Relaxed point defects in AlZr6N8 (Fm-3m)

Each is one defect in a periodic cell, named by the atoms that it adds and removes. Nearby atoms may have rearranged, and its site needn't be the most stable one. Unless it was free, the lattice is the bulk crystal's, which may come from another functional.

One interstitial He atom (AlHeN8Zr6), relaxed in r2SCAN with the lattice free:
16
Lattice="4.5148 0 -4.5148 -4.5148 -4.5148 0 0 4.5148 -4.5148" pbc="T T T"
N -0.048 -0.002 -6.999
N 2.21 2.255 -6.826
N -0.048 -2.432 -4.569
N -2.478 -0.002 -4.569
He -0.048 -0.002 -4.569
N 2.383 -0.002 -4.569
Zr 2.21 2.255 -4.569
N -0.048 2.429 -4.569
N -2.305 -2.259 -2.312
Zr -0.048 -2.259 -2.312
Zr -2.305 -0.002 -2.312
Zr 2.21 -0.002 -2.312
Zr -0.048 2.255 -2.312
N -0.048 -0.002 -2.138
Zr -2.305 -2.259 -0.054
Al -0.048 -0.002 -0.054
